Relaxed point defects in CdSe (P63mc)

Each is one defect in a periodic cell, named by the atoms that it adds and removes. Nearby atoms may have rearranged, and its site needn't be the most stable one. Unless it was free, the lattice is the bulk crystal's, which may come from another functional.

One Se vacancy (Cd36Se35), relaxed in r2SCAN+rVV10:
71
Lattice="-12.9501 0 0 6.4751 -11.2151 0 0 0 14.0841" pbc="T T T"
Cd -4.359 -4.993 0.055
Cd -2.174 -1.207 0.055
Cd -6.683 -8.604 0.727
Se -2.059 -8.703 2.634
Se 2.245 -8.689 2.644
Se -8.621 -5.079 2.644
Se -0.083 -4.938 2.641
Se -10.761 -1.344 2.634
Se -6.456 -1.258 2.636
Se -4.486 -5.097 2.698
Se -2.147 -1.045 2.698
Cd 4.754 -9.554 3.216
Cd -6.617 -6.819 3.216
Cd 0.13 -9.981 3.536
Cd -2.242 -6.196 3.535
Cd 2.082 -6.188 3.5
Cd -8.56 -2.601 3.536
Cd -4.28 -2.515 3.492
Cd -0.073 -2.44 3.535
Cd -3.822 -10.256 3.695
Se 4.389 -9.929 5.933
Se -6.475 -6.315 5.933
Se -4.322 -9.967 6.217
Se 0.024 -9.976 6.186
Se -2.163 -6.26 6.186
Se 2.141 -6.222 6.158
Se -8.617 -2.512 6.186
Se -4.268 -2.522 6.152
Se 0.022 -2.475 6.186
Cd 2.249 -8.742 6.97
Cd -8.573 -5.055 6.97
Cd -4.38 -5.048 6.986
Cd -6.429 -1.274 7.029
Cd -2.136 -1.162 6.986
Cd -6.539 -8.687 7.076
Cd -2.137 -8.74 7.115
Cd -0.018 -4.976 7.053
Cd -10.768 -1.258 7.115
Se 2.193 -8.734 9.646
Se -8.607 -5.012 9.646
Se -6.476 -8.724 9.706
Se -4.381 -5.007 9.66
Se -0.029 -4.969 9.699
Se -6.467 -1.253 9.682
Se -2.172 -1.181 9.66
Se -2.201 -8.749 9.766
Se -10.792 -1.199 9.766
Cd 0.025 -9.963 10.54
Cd 2.153 -6.229 10.519
Cd -8.627 -2.519 10.54
Cd -4.295 -2.506 10.541
Cd -2.201 -6.218 10.559
Cd -0.034 -2.464 10.559
Cd 4.331 -9.935 10.679
Cd -6.498 -6.262 10.679
Cd -4.373 -9.938 10.764
Se -0.034 -9.966 13.198
Se -2.201 -6.229 13.214
Se 2.12 -6.21 13.174
Se -8.655 -2.466 13.198
Se -4.296 -2.506 13.208
Se -0.025 -2.458 13.214
Se 4.363 -9.892 13.334
Se -6.52 -6.312 13.334
Se -4.554 -9.834 13.436
Cd -2.228 -8.748 14.041
Cd -10.806 -1.175 14.041
Cd 2.116 -8.7 14.082
Cd -8.676 -4.961 14.082
Cd -0.037 -4.965 14.063
Cd -6.463 -1.255 14.06
